Relaxed structures: P4/nmm ZrS(001) on Cmcm ScSi(001)

8 cells of ZrS(001) on 5 of ScSi(001), with [1-10] along [010]; the film is strained by −1.9% and −2.7% in the plane and +3.2% along its normal. The learned potential PET-MAD placed the film on the substrate, for up to three pairs of terminations. DFT then relaxed up to 6 Å on each side of the interface, with the rest of the substrate held and the rest of the film rigid, and the same atoms of each slab alone.

The interface (48 S, 35 Sc, 35 Si and 48 Zr atoms), relaxed in r2SCAN+rVV10:
166
Lattice="0 9.8849 0 -9.965 4.9425 0 0 0 43.2" pbc="T T F"
Si -7.972 5.537 7.416
Si -3.986 5.537 7.416
Si 0.001 5.537 7.416
Si -5.979 10.48 7.416
Si -1.992 10.48 7.416
Sc -5.98 3.578 7.54
Sc -1.994 3.578 7.54
Sc -7.973 8.52 7.54
Sc -3.987 8.52 7.54
Sc -0.001 8.52 7.54
Sc 0.001 1.357 9.293
Si -7.972 4.139 9.326
Si -3.986 4.139 9.326
Si 0.001 4.139 9.326
Sc -5.978 6.299 9.293
Sc -1.992 6.299 9.293
Si -5.979 9.082 9.326
Si -1.992 9.082 9.326
Sc -7.971 11.242 9.293
Sc -3.985 11.242 9.293
Sc -5.979 3.53 11.157
Sc -1.993 3.53 11.157
Si -7.972 5.711 11.158
Si -3.986 5.711 11.158
Si 0 5.711 11.158
Sc -7.972 8.473 11.157
Sc -3.986 8.473 11.157
Sc 0 8.473 11.157
Si -5.979 10.654 11.158
Si -1.993 10.654 11.158
Sc 0 1.376 12.972
Si -7.972 4.145 12.972
Si -3.986 4.145 12.972
Si 0 4.145 12.972
Sc -5.979 6.319 12.972
Sc -1.993 6.319 12.972
Si -5.979 9.088 12.972
Si -1.993 9.088 12.972
Sc -7.972 11.261 12.972
Sc -3.986 11.261 12.972
Sc -5.99 3.563 14.812
Sc -1.982 3.564 14.809
Si -7.989 5.74 14.809
Si -3.985 5.742 14.786
Sc -7.98 8.515 14.819
Sc -3.987 8.538 14.83
Si -9.949 10.682 14.81
Si -5.99 10.701 14.834
Si -1.984 10.702 14.834
Sc -9.957 13.457 14.819
Sc -6.006 6.374 16.539
Sc -1.965 6.375 16.542
Si -3.984 4.18 16.608
Si -7.964 4.176 16.717
Si -0.004 4.174 16.722
Sc -9.909 6.356 16.708
Si -5.999 9.121 16.664
Si -1.968 9.123 16.663
Sc -8.028 11.3 16.71
Sc -3.986 11.323 16.743
Si -3.987 6.041 18.291
Sc -5.849 3.643 18.478
Sc -2.12 3.638 18.478
Si -7.75 5.7 18.545
Sc -3.985 8.741 18.537
Si -6.08 10.604 18.515
Si -1.892 10.606 18.513
Si -0.237 5.697 18.551
Sc -7.944 8.608 18.598
Sc -0.025 8.61 18.596
S -3.982 4.746 20.255
S -1.483 2.395 20.787
S -6.477 7.336 20.775
S -1.468 7.339 20.768
S -6.476 12.28 20.781
S -8.994 4.696 20.9
S -8.925 9.631 20.91
S -3.978 9.705 20.969
Zr -6.47 4.872 21.384
Zr -1.485 4.873 21.376
Zr -3.968 7.106 21.444
Zr -6.433 9.805 21.39
Zr -1.522 9.802 21.388
Zr -3.984 2.402 21.51
Zr -8.972 7.161 21.532
Zr -8.941 12.113 21.532
Zr -1.513 2.358 23.504
Zr -8.971 4.78 23.542
Zr -6.469 7.261 23.482
Zr -1.482 7.264 23.48
Zr -8.95 9.728 23.546
Zr -3.978 9.776 23.534
Zr -6.449 12.23 23.509
Zr -3.977 4.81 23.611
S -3.977 7.308 24.149
S -3.978 2.332 24.219
S -8.966 7.261 24.181
S -6.466 9.743 24.21
S -1.488 9.75 24.196
S -8.956 12.205 24.19
S -6.481 4.809 24.254
S -1.472 4.815 24.264
S -1.485 2.338 26.46
S -8.959 4.809 26.46
S -3.977 4.809 26.46
S -6.468 7.28 26.46
S -1.485 7.281 26.46
S -8.959 9.752 26.46
S -3.977 9.752 26.46
S -6.468 12.223 26.46
Zr -3.976 2.339 27.175
Zr -6.467 4.81 27.175
Zr -1.485 4.81 27.175
Zr -8.959 7.282 27.175
Zr -3.976 7.282 27.175
Zr -6.467 9.753 27.175
Zr -1.485 9.753 27.175
Zr -8.959 12.224 27.175
Zr -1.486 2.336 29.196
Zr -8.96 4.808 29.196
Zr -3.977 4.808 29.196
Zr -6.468 7.279 29.196
Zr -1.486 7.279 29.196
Zr -8.96 9.75 29.196
Zr -3.977 9.75 29.196
Zr -6.468 12.221 29.196
S -3.977 2.336 29.912
S -6.469 4.807 29.912
S -1.486 4.807 29.912
S -8.96 7.278 29.912
S -3.977 7.278 29.912
S -6.469 9.749 29.912
S -1.486 9.749 29.912
S -8.96 12.221 29.912
S -1.487 2.33 32.286
S -8.961 4.801 32.286
S -3.978 4.801 32.286
S -6.47 7.272 32.286
S -1.487 7.272 32.286
S -8.961 9.744 32.286
S -3.978 9.744 32.286
S -6.47 12.215 32.286
Zr -3.978 2.331 33.072
Zr -6.47 4.802 33.072
Zr -1.487 4.802 33.072
Zr -8.961 7.273 33.072
Zr -3.978 7.273 33.072
Zr -6.47 9.744 33.072
Zr -1.487 9.744 33.072
Zr -8.961 12.216 33.072
Zr -1.491 2.332 34.989
Zr -8.964 4.803 34.989
Zr -3.982 4.803 34.989
Zr -6.473 7.274 34.989
Zr -1.491 7.274 34.989
Zr -8.964 9.745 34.989
Zr -3.982 9.745 34.989
Zr -6.473 12.217 34.989
S -3.983 2.33 35.765
S -6.474 4.802 35.765
S -1.492 4.802 35.765
S -8.966 7.273 35.765
S -3.983 7.273 35.765
S -6.474 9.744 35.765
S -1.492 9.744 35.765
S -8.966 12.215 35.765

The strained slab of P4/nmm ZrS(001) alone (48 S and 48 Zr atoms), relaxed in r2SCAN+rVV10:
96
Lattice="0 9.8849 0 -9.965 4.9425 0 0 0 28.8" pbc="T T F"
S -1.478 2.362 7.016
S -8.952 4.833 7.016
S -3.969 4.833 7.016
S -6.46 7.304 7.016
S -1.478 7.304 7.016
S -8.952 9.775 7.016
S -3.969 9.775 7.016
S -6.46 12.247 7.016
Zr -3.969 2.362 7.763
Zr -6.46 4.833 7.763
Zr -1.478 4.833 7.763
Zr -8.952 7.304 7.763
Zr -3.969 7.304 7.763
Zr -6.46 9.776 7.763
Zr -1.478 9.776 7.763
Zr -8.952 12.247 7.763
Zr -1.478 2.362 9.756
Zr -8.952 4.833 9.756
Zr -3.969 4.833 9.756
Zr -6.46 7.304 9.756
Zr -1.478 7.304 9.756
Zr -8.952 9.776 9.756
Zr -3.969 9.776 9.756
Zr -6.46 12.247 9.756
S -3.969 2.362 10.4
S -6.46 4.833 10.4
S -1.478 4.833 10.4
S -8.952 7.305 10.4
S -3.969 7.304 10.4
S -6.46 9.776 10.4
S -1.478 9.776 10.4
S -8.952 12.247 10.4
S -1.477 2.365 12.673
S -8.951 4.836 12.673
S -3.968 4.836 12.673
S -6.46 7.308 12.673
S -1.477 7.308 12.673
S -8.951 9.779 12.673
S -3.968 9.779 12.673
S -6.46 12.25 12.673
Zr -3.968 2.366 13.387
Zr -6.459 4.837 13.387
Zr -1.476 4.837 13.387
Zr -8.95 7.309 13.387
Zr -3.968 7.309 13.387
Zr -6.459 9.78 13.387
Zr -1.476 9.78 13.387
Zr -8.95 12.251 13.387
Zr -1.478 2.364 15.409
Zr -8.951 4.835 15.409
Zr -3.969 4.835 15.409
Zr -6.46 7.306 15.409
Zr -1.478 7.306 15.409
Zr -8.951 9.777 15.409
Zr -3.969 9.777 15.409
Zr -6.46 12.248 15.409
S -3.969 2.363 16.125
S -6.46 4.834 16.125
S -1.478 4.834 16.125
S -8.951 7.305 16.125
S -3.969 7.305 16.125
S -6.46 9.777 16.125
S -1.478 9.777 16.125
S -8.951 12.248 16.125
S -1.479 2.357 18.499
S -8.953 4.828 18.499
S -3.97 4.828 18.499
S -6.461 7.3 18.499
S -1.479 7.3 18.499
S -8.953 9.771 18.499
S -3.97 9.771 18.499
S -6.461 12.242 18.499
Zr -3.97 2.358 19.285
Zr -6.461 4.829 19.285
Zr -1.479 4.829 19.285
Zr -8.953 7.3 19.285
Zr -3.97 7.3 19.285
Zr -6.461 9.771 19.285
Zr -1.479 9.771 19.285
Zr -8.953 12.243 19.285
Zr -1.482 2.359 21.202
Zr -8.956 4.83 21.202
Zr -3.973 4.83 21.202
Zr -6.465 7.301 21.202
Zr -1.482 7.301 21.202
Zr -8.956 9.773 21.202
Zr -3.973 9.773 21.202
Zr -6.465 12.244 21.202
S -3.975 2.358 21.978
S -6.466 4.829 21.978
S -1.483 4.829 21.978
S -8.957 7.3 21.978
S -3.975 7.3 21.978
S -6.466 9.771 21.978
S -1.483 9.771 21.978
S -8.957 12.242 21.978
